Relaxed point defects in Li6Pt2Sn (R-3m)

Each is one defect in a periodic cell, named by the atoms that it adds and removes. Nearby atoms may have rearranged, and its site needn't be the most stable one. Unless it was free, the lattice is the bulk crystal's, which may come from another functional.

One Pt vacancy (Li48Pt15Sn8), relaxed in r2SCAN:
71
Lattice="7.5494 4.3587 5.3452 -7.5494 4.3587 5.3452 0 -8.7173 5.3452" pbc="T T T"
Li -1.264 -2.289 2.776
Li 1.264 -2.289 2.776
Li -2.615 0.05 2.776
Li 2.615 0.05 2.776
Li -1.351 2.239 2.776
Li 1.351 2.239 2.776
Pt 0 -4.37 3.981
Sn 0 0 3.996
Pt -3.785 2.185 3.981
Pt 3.785 2.185 3.981
Li -1.297 -2.156 5.383
Li 1.297 -2.156 5.383
Li -2.516 -0.045 5.383
Li 2.516 -0.045 5.383
Li -1.219 2.202 5.383
Li 1.219 2.202 5.383
Sn 0 -4.378 6.682
Pt -3.769 -2.176 6.653
Pt 3.769 -2.176 6.653
Pt 0 0 6.729
Sn -3.792 2.189 6.682
Sn 3.792 2.189 6.682
Pt 0 4.352 6.653
Li -2.568 -4.377 7.949
Li 2.568 -4.377 7.949
Li -5.075 -0.035 7.949
Li 5.075 -0.035 7.949
Li -2.507 4.412 7.949
Li 2.507 4.412 7.949
Li -5.004 -4.407 8.028
Li 5.004 -4.407 8.028
Li -6.319 -2.13 8.028
Li -1.226 -2.135 8.042
Li 1.226 -2.135 8.042
Li 6.319 -2.13 8.028
Li -2.462 0.006 8.042
Li 2.462 0.006 8.042
Li -1.236 2.129 8.042
Li 1.236 2.129 8.042
Li -1.315 6.537 8.028
Li 1.315 6.537 8.028
Pt 0 -4.361 9.38
Sn -3.769 -2.176 9.355
Sn 3.769 -2.176 9.355
Pt 0 0 9.351
Pt -3.776 2.18 9.38
Pt 3.776 2.18 9.38
Sn 0 4.353 9.355
Li -2.439 -4.38 10.633
Li 2.439 -4.38 10.633
Li -5.013 0.077 10.633
Li 5.013 0.077 10.633
Li -2.574 4.303 10.633
Li 2.574 4.303 10.633
Li -5.041 -4.358 10.66
Li 5.041 -4.358 10.66
Li -6.295 -2.186 10.66
Li -1.231 -2.23 10.714
Li 1.231 -2.23 10.714
Li 6.295 -2.186 10.66
Li -2.547 0.048 10.714
Li 2.547 0.048 10.714
Li -1.315 2.181 10.714
Li 1.315 2.181 10.714
Li -1.254 6.545 10.66
Li 1.254 6.545 10.66
Sn 0 0 12.046
Pt -3.791 -2.188 12.053
Pt 3.791 -2.188 12.053
Pt 0 4.377 12.053
Pt 0 0 14.751
